Relaxed structures from a DFT study of the aqueous cleavage of the Si-N bond of Si(NH2)2(OH)-NH2 (a cluster model of silicon nitride) by H3PO4; 3 further explicit waters

They can include metastable forms and fragments. Learned potentials proposed many of the starting structures.

The reactants' complex (16 H, 3 N, 8 O, 1 P and 1 Si atoms, singlet), relaxed in B3LYP-D4 in a continuum of water:
29
pbc="F F F"
N 0.799 -0.767 -2.2
Si 1.376 0.832 -2.02
N 2.435 1.261 -3.248
O 0.281 2.006 -1.844
N 2.169 0.769 -0.349
O -2.54 -0.05 0.489
P -1.426 0.869 1.17
O -1.129 2.077 0.32
O -1.873 1.11 2.583
O -0.087 -0.02 1.135
O -2.039 -1.019 4.225
O -2.057 -0.654 -2.038
O -0.245 -2.216 2.573
H 0.928 -1.44 -1.443
H 0.94 -1.229 -3.099
H 2.647 2.23 -3.476
H 3.097 0.607 -3.659
H -0.296 2.035 -1.012
H 2.531 1.685 -0.054
H 2.954 0.107 -0.292
H 1.46 0.478 0.362
H -2.36 -0.283 -0.473
H -2.008 -0.191 3.673
H -1.701 -0.759 5.095
H -0.863 -1.886 3.277
H -2.39 -1.536 -2.264
H -1.072 -0.715 -2.134
H -0.116 -0.874 1.672
H 0.582 -2.427 3.034

The products' complex (16 H, 3 N, 8 O, 1 P and 1 Si atoms, singlet), relaxed in B3LYP-D4 in a continuum of water:
29
pbc="F F F"
N 1.86 -0.387 -1.328
Si 0.816 0.995 -0.735
N 1.683 2.433 -0.742
O -0.424 1.093 -1.767
N -2.873 1.502 1.394
O 1.07 -1.383 2.265
P -0.147 -0.702 1.674
O -0.92 -1.579 0.684
O 0.442 0.553 0.775
O -1.053 -0.024 2.688
O -2.551 -0.23 -0.888
O 0.292 -2.748 -1.375
O 3.374 -1.149 0.934
H 2.581 -0.631 -0.607
H 2.347 -0.171 -2.205
H 1.71 3.03 -1.566
H -3.779 1.572 1.868
H -1.268 0.599 -1.557
H -2.181 0.94 1.983
H -2.508 2.445 1.226
H -2.984 1.007 0.489
H 1.309 -1.267 -1.484
H 2.484 2.584 -0.133
H -3.116 -0.778 -1.452
H -2.025 -0.853 -0.302
H -0.363 -2.791 -2.087
H -0.202 -2.387 -0.586
H 2.543 -1.233 1.483
H 3.884 -0.439 1.351

An intermediate (16 H, 3 N, 8 O, 1 P and 1 Si atoms, singlet), relaxed in B3LYP-D4 in a continuum of water:
29
pbc="F F F"
N 1.873 -0.813 0.972
Si 0.992 0.624 -0.03
N 0.073 1.988 -1.048
O 2.365 0.997 -0.887
N 0.532 1.376 1.457
O -2.393 -0.027 -0.368
P -1.416 -1.096 -1.052
O -1.561 -2.441 -0.392
O 0.048 -0.562 -0.726
O -1.644 -1.019 -2.533
O -0.266 0.956 -3.765
O -1.893 0.051 2.247
O -0.45 -2.326 2.061
H 2.324 -1.485 0.343
H 1.172 -1.356 1.506
H -0.904 2.099 -0.759
H 0.049 1.738 -2.055
H 3.181 0.51 -0.705
H -1.089 0.601 2.073
H 1.061 1.18 2.305
H 0.246 2.353 1.457
H 2.594 -0.501 1.632
H 0.515 2.909 -0.972
H -0.764 0.192 -3.371
H -2.324 -0.012 0.634
H -1.508 -0.845 2.378
H 0.546 0.568 -4.123
H -0.862 -2.498 1.172
H -0.498 -3.161 2.549

An intermediate (16 H, 3 N, 8 O, 1 P and 1 Si atoms, singlet), relaxed in B3LYP-D4 in a continuum of water:
29
pbc="F F F"
N 1.433 1.487 -0.227
Si -0.149 0.952 -0.673
N -0.898 1.791 0.92
O -1.168 1.773 -1.695
N 0.579 0.041 -2.225
O -0.249 -2.896 0.431
P -0.825 -1.619 0.982
O -2.227 -1.66 1.516
O -0.741 -0.524 -0.17
O 0.106 -1.041 2.15
O -3.566 0.681 1.311
O 1.966 -2.306 -0.992
O 2.58 -0.718 1.22
H 2.16 1.553 -0.937
H 2.293 0.114 0.767
H -0.829 2.814 0.927
H -0.428 1.46 1.77
H -1.789 2.415 -1.324
H 1.115 0.646 -2.856
H 1.19 -0.745 -1.943
H -0.172 -0.369 -2.787
H 1.54 2.251 0.438
H -1.9 1.544 1.038
H -3.136 -0.213 1.377
H -4.087 0.648 0.495
H 1.155 -2.639 -0.519
H 2.397 -3.087 -1.369
H 2.574 -1.37 0.484
H 1.076 -0.983 1.892

An intermediate (16 H, 3 N, 8 O, 1 P and 1 Si atoms, singlet), relaxed in B3LYP-D4 in a continuum of water:
29
pbc="F F F"
N 1.509 1.367 -0.175
Si -0.21 0.861 -0.664
N -0.853 1.633 0.975
O -1.021 1.912 -1.632
N 0.538 0.039 -2.235
O -0.233 -2.908 0.571
P -0.842 -1.611 1.081
O -2.317 -1.706 1.428
O -0.772 -0.607 -0.228
O -0.001 -0.915 2.15
O -3.565 0.661 1.253
O 1.863 -2.264 -0.963
O 2.536 -0.717 1.296
H 2.137 1.54 -0.969
H 1.979 0.604 0.407
H -0.664 2.63 1.121
H -0.452 1.104 1.767
H -1.601 2.583 -1.241
H 1.09 0.654 -2.842
H 1.126 -0.775 -1.969
H -0.216 -0.338 -2.819
H 1.543 2.218 0.399
H -1.882 1.488 1.051
H -3.161 -0.251 1.315
H -4.072 0.658 0.428
H 1.084 -2.601 -0.431
H 2.281 -3.046 -1.352
H 2.53 -1.354 0.549
H 1.647 -0.859 1.729

An intermediate (16 H, 3 N, 8 O, 1 P and 1 Si atoms, singlet), relaxed in B3LYP-D4 in a continuum of water:
29
pbc="F F F"
N 1.887 0.259 0.322
Si 0.377 0.564 -0.825
N 1.097 -0.69 -2.111
O 1.116 1.781 -1.757
N -0.239 1.893 0.473
O -2.159 -1.858 -1.53
P -1.842 -0.63 -0.716
O -2.94 -0.155 0.201
O -1.234 0.56 -1.616
O -0.447 -0.762 0.066
O 0.841 -0.048 3.02
O -1.878 0.448 2.609
O -0.002 -3.46 -1.867
H 2.373 -0.622 0.127
H 1.588 0.196 1.317
H 0.888 -1.682 -1.908
H 2.11 -0.605 -2.235
H 0.761 2.677 -1.691
H -0.921 2.52 0.037
H -0.712 1.48 1.29
H 0.51 2.492 0.834
H 2.592 0.999 0.252
H 0.688 -0.495 -3.03
H -0.126 0.122 2.949
H 1.156 0.577 3.69
H -2.362 0.218 1.771
H -2.438 1.081 3.082
H 0.15 -3.918 -1.027
H -0.837 -2.941 -1.727

A reactant or product on its own (7 H, 2 N, 5 O, 1 P and 1 Si atoms, singlet), relaxed in B3LYP-D4 in a continuum of water:
16
pbc="F F F"
N 0.975 0.669 -1.323
Si 0.817 -0.242 0.261
N 1.938 0.172 1.423
O 0.959 -1.755 -0.302
O -0.667 0.206 0.76
P -2.101 0.421 0.011
O -1.809 0.739 -1.423
O -2.904 1.344 0.857
O -2.723 -1.064 0.02
H 1.557 0.192 -2.023
H 0.007 0.779 -1.711
H 2.887 -0.196 1.424
H 1.822 0.971 2.043
H 0.952 -2.512 0.304
H 1.359 1.616 -1.205
H -3.069 -1.34 0.885
